Relaxed point defects in Hf3O3N2 (Cmcm)

Each is one defect in a periodic cell, named by the atoms that it adds and removes. Nearby atoms may have rearranged, and its site needn't be the most stable one. Unless it was free, the lattice is the bulk crystal's, which may come from another functional.

One O vacancy (Hf30N20O29, charge +2), loosely relaxed in r2SCAN:
79
Lattice="0 -10.5088 0 0 0 10.536 -10.0793 -5.2544 0" pbc="T T T"
Hf -8.061 -12.077 0.601
Hf -4.042 -12.028 0.608
Hf -6.039 -6.774 0.607
Hf -2.022 -6.821 0.6
Hf 0 -1.741 0.55
N -6.064 -12.619 0.825
N -0.001 -7.627 0.815
N -8.051 -7.381 0.832
N -4.016 -7.365 0.825
N -2.03 -2.126 0.833
O -8.086 -10.093 1.217
O -4.011 -10.057 1.219
O -6.066 -4.802 1.219
O -1.992 -4.839 1.218
Hf -8.049 -8.517 2.64
Hf -4.045 -8.499 2.641
O -6.044 -7.868 2.632
Hf -2.032 -3.261 2.64
Hf -6.038 -3.244 2.64
O -4.036 -2.613 2.63
O 0 -2.632 2.628
O -8.063 -13.082 2.663
O -2.018 -7.825 2.666
Hf -0.002 -8.364 2.811
O -10.077 -15.276 3.965
O -4.027 -10.04 4.05
O -8.044 -10.035 4.062
O -6.045 -4.785 4.05
O -2.029 -4.78 4.062
N -6.029 -12.595 4.437
N -8.078 -7.34 4.423
N -4.053 -7.34 4.437
N -2.003 -2.085 4.422
N -0.001 -7.264 4.463
Hf -7.999 -11.986 4.68
Hf -4.021 -12.006 4.663
Hf -6.061 -6.751 4.663
Hf -2.082 -6.732 4.677
Hf 0 -1.509 4.656
Hf -8.052 -8.972 5.872
Hf -4.051 -8.993 5.869
Hf -0.001 -8.954 5.894
Hf -6.029 -3.738 5.87
Hf -2.028 -3.718 5.872
N -8.062 -13.646 6.089
N -6.06 -8.399 6.097
N -2.019 -8.391 6.089
N -4.02 -3.144 6.097
N -0.001 -3.106 6.126
O -4.023 -10.957 6.487
O -8.013 -10.934 6.491
O -6.066 -5.702 6.487
O -2.075 -5.68 6.491
O -0.004 -0.41 6.511
O -6.023 -13.137 7.881
Hf -7.985 -12.488 7.875
Hf -4.019 -12.506 7.899
O -8.079 -7.883 7.919
O -4.058 -7.882 7.881
O -0.002 -7.864 7.858
Hf -6.06 -7.252 7.898
Hf -2.094 -7.233 7.874
O -2.002 -2.628 7.919
Hf 0 -1.998 7.867
O -8.093 -10.988 9.326
O -4.041 -10.979 9.324
O -6.043 -5.725 9.324
O -1.995 -5.733 9.327
N -8.044 -13.669 9.641
N -2.038 -8.415 9.641
O -0.001 -0.389 9.585
Hf -0.002 -8.894 9.677
N -6.043 -8.427 9.7
N -4.037 -3.173 9.7
N 0 -3.177 9.708
Hf -8.013 -9.039 9.931
Hf -4.039 -9.016 9.926
Hf -6.043 -3.761 9.927
Hf -2.068 -3.783 9.932

One N vacancy (Hf30N19O30, charge -4, atomic moments summing to 0.6 μB), loosely relaxed in r2SCAN:
79
Lattice="0 -10.5088 0 0 0 10.536 -10.0793 -5.2544 0" pbc="T T T"
Hf 0.001 -1.497 0.545
Hf -8.183 -12.093 0.611
Hf -4.049 -12.032 0.587
Hf -6.036 -6.782 0.583
Hf -1.904 -6.839 0.612
N -6.063 -12.606 0.822
N -8.059 -7.354 0.823
N -4.021 -7.35 0.831
N -2.023 -2.099 0.818
O -3.999 -10.057 1.235
O -8.113 -10.043 1.218
O -6.071 -4.803 1.233
O -1.949 -4.785 1.219
O -0.007 -10.178 1.341
Hf -0.001 -8.45 2.473
Hf -8.08 -8.498 2.611
Hf -4.013 -8.464 2.628
O -6.051 -7.862 2.639
Hf -6.071 -3.213 2.625
Hf -2.006 -3.244 2.608
O -0.001 -2.655 2.648
O -4.031 -2.613 2.63
O -8.024 -13.065 2.7
O -2.056 -7.801 2.699
O -8.034 -10.038 4.038
O -4.032 -10.038 4.048
O -2.043 -4.783 4.04
O -10.074 -15.304 4.068
O -6.043 -4.784 4.051
N -6.021 -12.59 4.446
N -8.069 -7.337 4.421
N -4.059 -7.334 4.448
N -2.015 -2.081 4.421
N -0.001 -7.313 4.49
Hf -0.002 -1.479 4.649
Hf -8.087 -12.027 4.657
Hf -4.023 -12.009 4.67
Hf -6.058 -6.757 4.668
Hf -1.991 -6.77 4.658
Hf 0 -8.971 5.843
Hf -8.071 -8.997 5.859
Hf -4.024 -8.964 5.872
Hf -6.054 -3.712 5.872
Hf -2.009 -3.74 5.86
N -8.045 -13.668 6.085
N -6.062 -8.402 6.094
N -2.034 -8.413 6.087
N 0 -3.168 6.082
N -4.019 -3.147 6.095
O -4.024 -10.951 6.484
O -8.05 -10.948 6.47
O -6.059 -5.698 6.486
O -2.031 -5.69 6.473
O -0.007 -0.465 6.483
O -0.001 -7.823 7.737
O -6.03 -13.127 7.871
Hf -4.039 -12.522 7.908
O -8.063 -7.885 7.877
O -4.049 -7.872 7.865
Hf -10.076 -7.268 7.908
Hf -6.038 -7.27 7.907
O -2.016 -2.627 7.877
Hf -8.119 -12.532 7.958
Hf -1.959 -7.272 7.959
O -7.94 -10.956 9.284
O -4.077 -10.975 9.318
O -10.071 -5.768 9.308
O -6.013 -5.726 9.32
O -2.157 -5.703 9.293
N -8.035 -13.762 9.622
N -2.044 -8.496 9.628
N -6.053 -8.416 9.686
N -4.021 -3.158 9.681
N -0.001 -3.23 9.662
Hf -8.061 -9.041 9.94
Hf -2.017 -3.781 9.939
Hf -4.001 -8.981 9.956
Hf -6.076 -3.726 9.951
Hf -0.001 -8.919 10.15

One Hf vacancy (Hf29N20O30, charge -4), loosely relaxed in r2SCAN:
79
Lattice="0 -10.5088 0 0 0 10.536 -10.0793 -5.2544 0" pbc="T T T"
Hf -4.018 -12.024 0.587
N 0 -7.22 0.626
Hf -6.061 -6.769 0.588
Hf 0 -1.482 0.586
Hf -8.122 -12.052 0.674
Hf -1.957 -6.797 0.674
N -5.994 -12.622 0.795
N -8.066 -7.366 0.827
N -4.085 -7.368 0.793
N -2.013 -2.111 0.827
O -10.076 -15.384 1.123
O -4.02 -10.05 1.225
O -8.046 -10.046 1.228
O -6.057 -4.796 1.224
O -2.033 -4.792 1.227
O -7.893 -12.836 2.635
Hf -8.073 -8.487 2.635
Hf -4.012 -8.443 2.635
O -6.058 -7.838 2.635
O -2.188 -7.581 2.635
Hf -6.068 -3.188 2.635
Hf -2.009 -3.233 2.635
O 0 -2.656 2.634
O -4.02 -2.586 2.635
O -4.019 -10.05 4.045
O -8.046 -10.046 4.042
O -6.057 -4.796 4.046
O -2.03 -4.792 4.043
O 0.001 -10.13 4.147
N -8.066 -7.366 4.442
N -2.013 -2.111 4.442
N -5.994 -12.621 4.476
N -4.085 -7.368 4.477
Hf -8.123 -12.052 4.595
N 0 -7.22 4.643
Hf -1.956 -6.797 4.595
Hf -4.018 -12.024 4.683
Hf -6.061 -6.769 4.681
Hf 0 -1.482 4.684
Hf -0.001 -8.986 5.743
Hf -8.071 -9.032 5.87
Hf -4.027 -8.98 5.858
Hf -2.009 -3.778 5.871
Hf -6.053 -3.726 5.858
N -8.042 -13.698 6.102
N -6.067 -8.426 6.121
N -2.037 -8.445 6.104
N -4.013 -3.171 6.12
N 0 -3.229 6.117
O -8.005 -10.975 6.495
O -4.038 -10.973 6.493
O -6.047 -5.718 6.493
O -2.078 -5.721 6.495
O -0.002 -0.505 6.537
O -6.035 -13.157 7.903
Hf -8.09 -12.539 7.903
Hf -4.027 -12.542 7.903
O -8.065 -7.908 7.903
O -4.044 -7.9 7.903
O 0 -7.833 7.903
Hf -6.051 -7.288 7.903
Hf -1.987 -7.286 7.902
O -2.016 -2.656 7.903
Hf 0.001 -2.039 7.902
O -8.005 -10.976 9.312
O -4.038 -10.973 9.313
O -6.046 -5.718 9.313
O -2.077 -5.721 9.312
O -0.004 -0.506 9.268
N -8.043 -13.699 9.703
N -6.067 -8.426 9.684
N -2.037 -8.445 9.702
N -4.013 -3.171 9.686
N 0 -3.229 9.689
Hf -8.07 -9.032 9.936
Hf -4.027 -8.98 9.948
Hf -2.009 -3.777 9.935
Hf -6.054 -3.726 9.948
Hf -0.001 -8.987 10.063

One interstitial N atom (Hf30N21O30, charge +1, atomic moments summing to 1.4 μB), loosely relaxed in r2SCAN:
81
Lattice="0 -10.5088 0 0 0 10.536 -10.0793 -5.2544 0" pbc="T T T"
Hf -8.078 -12.012 0.602
Hf -4.183 -11.979 0.617
Hf -6.004 -6.758 0.602
Hf -2.001 -6.778 0.615
Hf -9.899 -6.725 0.615
N -10.072 -12.6 0.841
N -6.076 -12.602 0.841
N -8.006 -7.348 0.842
N -4.01 -7.345 0.842
N -2.001 -2.062 0.761
O -9.825 -15.269 1.201
O -8.039 -10.047 1.211
O -4.254 -10.013 1.202
O -6.038 -4.793 1.21
O -1.999 -4.767 1.192
N -1.999 -1.078 1.585
Hf -10.05 -13.763 2.639
O -8.044 -13.111 2.645
Hf -4.032 -8.506 2.64
O -6.037 -7.856 2.647
O -2 -7.89 2.63
Hf -6.043 -3.267 2.649
O -4.002 -2.655 2.584
O 0 -2.655 2.585
Hf -8.04 -8.521 2.65
Hf -2.002 -3.311 2.736
O -10.07 -15.323 4.052
O -8.043 -10.063 4.05
O -4.004 -10.068 4.052
O -6.031 -4.809 4.051
O -1.999 -4.822 4.06
N -10.059 -12.622 4.442
N -6.014 -12.621 4.433
N -8.067 -7.367 4.433
N -4.022 -7.367 4.442
N -2.001 -2.146 4.476
Hf -8.041 -12.037 4.665
Hf -4.012 -12.031 4.685
Hf -10.069 -6.777 4.685
Hf -6.04 -6.782 4.664
Hf -2 -6.809 4.677
Hf -10.055 -14.265 5.871
Hf -8.053 -9.01 5.877
Hf -4.025 -9.009 5.871
Hf -6.027 -3.756 5.877
Hf -2.001 -3.765 5.921
N -8.04 -13.676 6.102
N -10.066 -8.428 6.126
N -6.041 -8.422 6.102
N -2 -8.438 6.103
N -4.015 -3.173 6.126
O -8.045 -10.977 6.484
O -4.018 -10.983 6.495
O -10.069 -5.729 6.495
O -6.042 -5.722 6.484
O -2.003 -5.743 6.488
O -10.061 -13.168 7.902
O -6.026 -13.161 7.914
Hf -8.045 -12.524 7.893
Hf -4.02 -12.528 7.915
O -8.055 -7.906 7.913
O -4.02 -7.911 7.901
Hf -10.058 -7.274 7.914
Hf -6.034 -7.27 7.893
Hf -2 -7.301 7.897
O -2.001 -2.678 7.917
O -8.064 -10.963 9.312
O -4.038 -10.964 9.333
O -10.048 -5.71 9.332
O -6.022 -5.709 9.312
O -2.002 -5.715 9.296
N -8.042 -13.653 9.698
N -10.068 -8.402 9.743
N -6.039 -8.398 9.698
N -2.001 -8.413 9.721
N -4.012 -3.147 9.745
Hf -10.041 -14.236 9.93
Hf -8.036 -9.01 9.924
Hf -4.041 -8.982 9.931
Hf -6.046 -3.755 9.924
Hf -2 -3.805 9.889

One interstitial N atom (Hf30N21O30, charge +3), loosely relaxed in r2SCAN:
81
Lattice="0 -10.5088 0 0 0 10.536 -10.0793 -5.2544 0" pbc="T T T"
Hf -7.777 -11.994 0.593
Hf -3.967 -12.008 0.559
Hf -6.117 -6.755 0.559
Hf -2.309 -6.741 0.598
Hf -0.003 -1.542 0.59
N -5.962 -12.606 0.795
N -8.082 -7.357 0.81
N -4.123 -7.356 0.791
N -2.003 -2.105 0.812
O 0 -9.929 1.078
O -7.832 -10.024 1.186
O -4.042 -10.05 1.162
O -6.039 -4.794 1.161
O -2.275 -4.771 1.183
N -10.078 -11.665 1.504
N -0.018 -5.298 1.709
O -8.125 -13.162 2.447
O -1.957 -7.901 2.445
Hf -4.059 -8.552 2.622
Hf -8.043 -8.49 2.626
O -6.038 -7.878 2.613
Hf -6.027 -3.297 2.623
Hf -2.041 -3.238 2.627
O -4.044 -2.62 2.613
O -0.001 -2.566 2.613
Hf -0.002 -8.675 2.737
O -8.108 -10.083 4.008
O -4.023 -10.08 4.011
O -0.002 -10.119 4.028
O -6.053 -4.824 4.012
O -1.966 -4.831 4.005
N -6.095 -12.643 4.382
N -8.045 -7.379 4.425
N -3.989 -7.388 4.382
N -0.002 -7.425 4.396
N -2.038 -2.127 4.425
Hf -4.059 -12.053 4.633
Hf -6.025 -6.799 4.635
Hf -8.076 -12.038 4.669
Hf -2.009 -6.785 4.672
Hf -0.001 -1.597 4.657
Hf -8.043 -9.023 5.837
Hf -4.012 -9.037 5.843
Hf -6.071 -3.783 5.843
Hf -2.043 -3.77 5.838
Hf -0.003 -9.045 5.898
N -8.08 -13.687 6.101
N -6.019 -8.437 6.07
N -2.005 -8.433 6.102
N -4.065 -3.184 6.069
N -0.003 -3.219 6.059
O -4.056 -10.996 6.448
O -6.035 -5.742 6.449
O -8.07 -10.997 6.464
O -2.023 -5.743 6.465
O -0.005 -0.512 6.463
Hf -0.003 -2.108 7.843
O -6.089 -13.186 7.912
Hf -8.066 -12.513 7.885
Hf -4.045 -12.544 7.851
O -8.056 -7.952 7.866
O -0.002 -7.967 7.87
O -3.997 -7.931 7.916
Hf -6.041 -7.289 7.853
Hf -2.015 -7.259 7.888
O -2.032 -2.698 7.864
O -0.005 -0.535 9.226
O -8.019 -10.964 9.307
O -3.97 -10.971 9.267
O -6.12 -5.716 9.268
O -2.057 -5.711 9.307
Hf -0.003 -9.17 9.712
N -6.034 -8.416 9.668
N -4.053 -3.16 9.665
N -0.005 -3.179 9.712
N -8.155 -13.603 9.797
N -1.929 -8.35 9.8
Hf -8.035 -8.991 9.884
Hf -4.054 -9.028 9.869
Hf -6.032 -3.773 9.871
Hf -2.055 -3.739 9.883

One interstitial N atom (Hf30N21O30, charge -3), loosely relaxed in r2SCAN:
81
Lattice="0 -10.5088 0 0 0 10.536 -10.0793 -5.2544 0" pbc="T T T"
Hf -8.024 -11.971 0.594
Hf -3.974 -12.037 0.644
Hf -10.06 -6.674 0.65
Hf -2.011 -6.712 0.594
Hf -6.066 -6.785 0.651
N -6.023 -12.602 0.82
N -10.057 -12.519 0.811
N -8.055 -7.371 0.796
N -4.012 -7.347 0.816
N -1.988 -2.112 0.789
O -7.83 -10.033 1.139
O -2.221 -4.774 1.135
O -10.057 -15.182 1.197
O -3.993 -10.04 1.223
O -6.042 -4.786 1.223
Hf -10.061 -13.642 2.631
O -8.037 -13.052 2.63
O -10.073 -9.718 2.637
Hf -8.431 -8.605 2.631
Hf -4.039 -8.46 2.631
O -5.977 -7.754 2.631
O -2.001 -7.796 2.631
N -10.067 -7.243 2.63
Hf -1.638 -3.33 2.631
Hf -5.993 -3.208 2.63
O -4.044 -2.521 2.631
O -3.992 -10.04 4.038
O -6.042 -4.786 4.038
O -10.055 -15.183 4.063
O -7.825 -10.033 4.123
O -2.225 -4.775 4.127
N -6.023 -12.602 4.441
N -10.057 -12.519 4.45
N -4.011 -7.347 4.446
N -8.055 -7.372 4.465
N -1.987 -2.112 4.472
Hf -3.974 -12.037 4.617
Hf -6.066 -6.785 4.61
Hf -10.06 -6.674 4.612
Hf -8.025 -11.971 4.666
Hf -2.012 -6.712 4.667
Hf -10.059 -14.194 5.876
Hf -4.01 -8.975 5.854
Hf -8.037 -8.95 5.874
Hf -6.027 -3.723 5.855
Hf -2.003 -3.696 5.874
N -8.037 -13.64 6.102
N -10.059 -8.39 6.132
N -6.01 -8.389 6.116
N -1.999 -8.385 6.103
N -4.028 -3.135 6.12
O -8.06 -10.946 6.507
O -4.012 -10.944 6.47
O -6.035 -5.689 6.471
O -1.979 -5.691 6.51
O -10.059 -5.622 6.517
O -10.057 -13.094 7.898
O -6.035 -13.115 7.898
Hf -8.036 -12.493 7.898
Hf -4.02 -12.482 7.899
O -4.005 -7.86 7.899
O -8.027 -7.819 7.899
Hf -10.057 -7.215 7.898
Hf -6.017 -7.227 7.898
Hf -1.996 -7.241 7.899
O -2.011 -2.56 7.899
O -8.056 -10.945 9.289
O -4.011 -10.944 9.327
O -6.035 -5.689 9.326
O -1.98 -5.69 9.288
O -10.058 -5.622 9.278
N -8.038 -13.64 9.695
N -10.059 -8.389 9.665
N -6.01 -8.389 9.681
N -2 -8.385 9.694
N -4.029 -3.136 9.677
Hf -10.059 -14.194 9.92
Hf -4.01 -8.975 9.943
Hf -8.037 -8.949 9.924
Hf -6.027 -3.723 9.942
Hf -2.003 -3.695 9.924

One interstitial N atom (Hf30N21O30, charge +2, atomic moments summing to 0.7 μB), loosely relaxed in r2SCAN:
81
Lattice="0 -10.5088 0 0 0 10.536 -10.0793 -5.2544 0" pbc="T T T"
Hf -8.097 -12.011 0.6
Hf -4.261 -11.974 0.618
Hf -5.985 -6.757 0.601
Hf -2.001 -6.778 0.613
Hf -9.821 -6.719 0.616
N -6.106 -12.613 0.842
N -7.976 -7.359 0.843
N -4.002 -7.34 0.848
N -0.001 -7.341 0.846
N -1.999 -1.829 0.806
O -9.836 -15.265 1.202
O -8.038 -10.05 1.205
O -4.236 -10.01 1.202
O -6.039 -4.795 1.204
O -1.996 -4.69 1.153
N -2.002 -11.421 1.589
O -3.974 -2.661 2.536
O -0.03 -2.659 2.537
Hf -10.05 -13.76 2.648
Hf -4.033 -8.503 2.649
O -2 -7.878 2.639
O -8.045 -13.124 2.651
Hf -8.034 -8.538 2.653
O -6.036 -7.87 2.651
Hf -6.05 -3.284 2.652
Hf -2.003 -3.399 2.797
O -8.052 -10.073 4.049
O -6.024 -4.818 4.049
O -10.074 -15.329 4.05
O -4.002 -10.074 4.05
O -2.003 -4.856 4.082
N -6.003 -12.631 4.424
N -8.079 -7.376 4.424
N -2.001 -2.153 4.447
N -10.055 -12.63 4.451
N -4.026 -7.375 4.451
Hf -8.036 -12.046 4.664
Hf -4.017 -12.031 4.688
Hf -10.066 -6.777 4.687
Hf -6.046 -6.791 4.664
Hf -2 -6.847 4.693
Hf -10.044 -14.271 5.874
Hf -8.059 -9.023 5.877
Hf -4.036 -9.016 5.874
Hf -6.022 -3.769 5.877
Hf -2.001 -3.776 5.95
N -8.03 -13.684 6.101
N -2 -8.454 6.106
N -10.074 -8.429 6.128
N -6.05 -8.43 6.101
N -4.008 -3.174 6.128
O -8.042 -10.985 6.482
O -4.023 -10.989 6.492
O -10.062 -5.735 6.492
O -6.045 -5.73 6.482
O -2.002 -5.75 6.499
O -10.059 -13.178 7.9
O -6.019 -13.173 7.923
Hf -8.044 -12.53 7.889
Hf -4.03 -12.519 7.914
O -8.062 -7.918 7.921
O -4.022 -7.922 7.899
Hf -10.048 -7.266 7.913
Hf -6.035 -7.275 7.889
Hf -2 -7.318 7.889
O -2.001 -2.684 7.918
O -8.081 -10.967 9.307
O -4.061 -10.959 9.331
O -10.028 -5.705 9.332
O -6.004 -5.712 9.307
O -2.002 -5.718 9.281
N -8.043 -13.658 9.698
N -6.038 -8.402 9.698
N -2.002 -8.402 9.732
Hf -1.999 -3.833 9.823
N -3.992 -3.122 9.771
N -0.007 -3.124 9.767
Hf -10.039 -14.233 9.925
Hf -8.028 -9.02 9.915
Hf -4.042 -8.979 9.926
Hf -6.053 -3.765 9.914

One interstitial N atom (Hf30N21O30, charge -2, atomic moments summing to 0.8 μB), loosely relaxed in r2SCAN:
81
Lattice="0 -10.5088 0 0 0 10.536 -10.0793 -5.2544 0" pbc="T T T"
Hf -8.023 -11.98 0.595
Hf -10.053 -6.662 0.597
Hf -2.016 -6.724 0.594
Hf -3.982 -12.033 0.659
Hf -6.059 -6.78 0.658
N -6.016 -12.599 0.82
N -10.059 -12.517 0.812
N -8.077 -7.377 0.837
N -4.02 -7.347 0.817
N -1.957 -2.117 0.841
O -7.807 -10.04 1.141
O -2.229 -4.784 1.141
O -10.054 -15.179 1.184
O -3.987 -10.04 1.223
O -6.044 -4.786 1.22
Hf -10.06 -13.652 2.631
O -8.037 -13.051 2.631
O -10.062 -9.701 2.634
Hf -8.398 -8.65 2.629
Hf -4.04 -8.466 2.63
O -5.985 -7.768 2.63
O -2.002 -7.797 2.631
N -10.066 -7.165 2.63
Hf -1.65 -3.389 2.633
Hf -5.996 -3.212 2.631
O -4.048 -2.524 2.631
O -3.987 -10.04 4.04
O -6.045 -4.786 4.039
O -10.062 -15.179 4.077
O -7.807 -10.039 4.118
O -2.231 -4.784 4.123
N -6.017 -12.601 4.442
N -10.059 -12.518 4.449
N -8.085 -7.374 4.415
N -4.021 -7.345 4.443
N -1.965 -2.12 4.429
Hf -3.982 -12.033 4.606
Hf -6.06 -6.78 4.599
Hf -8.023 -11.98 4.666
Hf -10.067 -6.662 4.663
Hf -2.016 -6.724 4.667
Hf -10.059 -14.181 5.88
Hf -8.042 -8.961 5.872
Hf -4.018 -8.975 5.858
Hf -6.022 -3.723 5.859
Hf -2.002 -3.706 5.877
N -8.032 -13.635 6.104
N -10.06 -8.384 6.126
N -6.029 -8.378 6.099
N -2.007 -8.382 6.105
N -4.014 -3.124 6.106
O -8.066 -10.938 6.504
O -4.012 -10.943 6.47
O -6.038 -5.689 6.467
O -1.979 -5.686 6.506
O -10.061 -5.617 6.529
O -10.059 -13.084 7.899
O -6.022 -13.122 7.901
Hf -8.033 -12.49 7.899
Hf -4.012 -12.474 7.9
O -4.018 -7.866 7.896
O -8.033 -7.832 7.897
Hf -10.057 -7.216 7.899
Hf -6.025 -7.22 7.897
Hf -2.003 -7.237 7.898
O -2.007 -2.575 7.9
O -8.064 -10.94 9.292
O -4.01 -10.944 9.331
O -6.036 -5.689 9.327
O -1.979 -5.684 9.292
O -10.058 -5.616 9.266
N -8.032 -13.636 9.693
N -10.058 -8.384 9.671
N -6.025 -8.378 9.693
N -2.007 -8.381 9.692
N -4.01 -3.123 9.697
Hf -10.059 -14.181 9.917
Hf -8.037 -8.961 9.921
Hf -4.017 -8.975 9.939
Hf -6.021 -3.721 9.939
Hf -1.997 -3.706 9.924

One interstitial Hf atom (Hf31N20O30, charge +4), loosely relaxed in r2SCAN:
81
Lattice="0 -10.5088 0 0 0 10.536 -10.0793 -5.2544 0" pbc="T T T"
Hf -8.142 -12.052 0.561
Hf -3.976 -12.054 0.561
Hf -6.06 -6.768 0.589
Hf -2.01 -6.743 0.583
Hf -0.027 -1.49 0.585
N -8.074 -7.344 0.826
N -4.043 -7.346 0.825
N -0.019 -7.339 0.823
N -2.018 -2.085 0.822
N -6.058 -12.299 1.139
O -6.055 -4.754 1.149
O -0.042 -10.039 1.199
O -1.99 -4.784 1.2
O -7.712 -10.069 1.342
O -4.4 -10.069 1.34
O -8.098 -13.203 2.632
Hf -6.055 -10.703 2.632
Hf -0.007 -8.518 2.632
Hf -8.149 -8.37 2.632
Hf -3.967 -8.372 2.632
O -6.057 -7.968 2.631
O -2.003 -7.829 2.632
Hf -6.061 -3.334 2.633
Hf -2.03 -3.263 2.632
O -4.017 -2.691 2.632
O -0.033 -2.568 2.632
O -7.714 -10.069 3.923
O -4.398 -10.071 3.922
N -6.058 -12.302 4.129
O -0.041 -10.039 4.064
O -6.053 -4.755 4.114
O -1.989 -4.785 4.063
N -8.074 -7.345 4.438
N -4.043 -7.346 4.439
N -0.019 -7.339 4.441
N -2.018 -2.086 4.441
Hf -8.14 -12.054 4.703
Hf -3.976 -12.054 4.703
Hf -6.06 -6.768 4.676
Hf -2.01 -6.744 4.68
Hf -0.027 -1.49 4.679
Hf -8.06 -8.965 5.9
Hf -4.056 -8.966 5.902
Hf -0.029 -9.004 5.882
Hf -6.058 -3.798 5.945
Hf -2.008 -3.75 5.881
N -8.031 -13.626 6.07
N -6.058 -8.372 6.102
N -2.032 -8.417 6.094
N -0.005 -3.162 6.093
N -4.086 -3.117 6.071
O -8.135 -10.937 6.452
O -3.984 -10.938 6.451
O -10.072 -5.71 6.498
O -6.062 -5.696 6.516
O -2.05 -5.71 6.497
O -10.065 -13.162 7.9
O -6.059 -13.141 7.899
Hf -8.081 -12.476 7.9
Hf -4.032 -12.477 7.899
O -8.072 -7.948 7.901
O -4.047 -7.945 7.899
Hf -6.058 -7.27 7.9
Hf -2.011 -7.265 7.9
O -2.051 -2.653 7.9
Hf -0.024 -2.01 7.9
O -8.133 -10.936 9.349
O -3.984 -10.938 9.349
O -10.071 -5.709 9.302
O -6.062 -5.697 9.284
O -2.051 -5.709 9.302
N -8.031 -13.625 9.731
N -6.058 -8.371 9.699
N -2.033 -8.417 9.707
N -0.006 -3.162 9.708
N -4.088 -3.117 9.729
Hf -8.061 -8.964 9.899
Hf -4.057 -8.965 9.897
Hf -0.03 -9.004 9.919
Hf -6.059 -3.799 9.852
Hf -2.008 -3.75 9.919

One interstitial Hf atom (Hf31N20O30, charge +3, atomic moments summing to 0.7 μB), loosely relaxed in r2SCAN:
81
Lattice="0 -10.5088 0 0 0 10.536 -10.0793 -5.2544 0" pbc="T T T"
Hf -8.12 -12.041 0.59
Hf -3.996 -12.042 0.587
Hf -6.059 -6.761 0.572
Hf -2.007 -6.748 0.586
Hf -0.032 -1.492 0.586
N -8.073 -7.332 0.831
N -4.045 -7.333 0.83
N -0.014 -7.342 0.831
N -2.023 -2.089 0.831
N -6.057 -12.364 1.074
O -0.054 -10.044 1.197
O -6.055 -4.767 1.16
O -1.977 -4.791 1.198
O -7.747 -10.052 1.307
O -4.367 -10.054 1.307
O -8.1 -13.284 2.632
Hf -6.06 -10.631 2.632
Hf -0.005 -8.528 2.632
Hf -8.148 -8.371 2.632
Hf -3.971 -8.375 2.632
O -6.059 -8.034 2.632
O -2.006 -7.829 2.632
Hf -6.059 -3.33 2.632
Hf -2.033 -3.275 2.632
O -4.017 -2.777 2.633
O -0.032 -2.569 2.632
O -7.747 -10.052 3.956
O -4.364 -10.055 3.956
O -0.054 -10.045 4.067
O -6.055 -4.767 4.105
O -1.976 -4.792 4.066
N -6.057 -12.365 4.192
N -8.072 -7.332 4.434
N -4.045 -7.334 4.434
N -0.015 -7.342 4.433
N -2.023 -2.09 4.433
Hf -8.12 -12.041 4.673
Hf -3.996 -12.043 4.676
Hf -6.059 -6.761 4.692
Hf -2.007 -6.748 4.678
Hf -0.032 -1.492 4.678
Hf -8.061 -8.97 5.899
Hf -4.056 -8.97 5.899
Hf -0.022 -8.996 5.879
Hf -6.059 -3.763 5.912
Hf -2.015 -3.743 5.879
N -8.043 -13.627 6.079
N -6.058 -8.369 6.107
N -2.034 -8.414 6.093
N -0.003 -3.158 6.093
N -4.073 -3.12 6.081
O -8.123 -10.938 6.452
O -3.998 -10.939 6.453
O -10.075 -5.706 6.497
O -6.061 -5.679 6.509
O -2.047 -5.707 6.496
O -10.075 -13.155 7.9
O -6.059 -13.121 7.9
Hf -8.077 -12.48 7.9
Hf -4.035 -12.481 7.9
O -8.07 -7.933 7.9
O -4.047 -7.933 7.9
Hf -6.057 -7.251 7.9
Hf -2.012 -7.262 7.9
O -2.04 -2.646 7.9
Hf -0.023 -2.006 7.9
O -8.121 -10.938 9.347
O -3.998 -10.938 9.346
O -10.075 -5.706 9.303
O -6.06 -5.68 9.292
O -2.047 -5.707 9.303
N -8.043 -13.627 9.721
N -6.058 -8.368 9.693
N -2.034 -8.414 9.708
N -0.003 -3.158 9.708
N -4.073 -3.119 9.72
Hf -8.061 -8.969 9.901
Hf -4.056 -8.97 9.9
Hf -0.022 -8.996 9.921
Hf -6.058 -3.763 9.888
Hf -2.015 -3.743 9.921
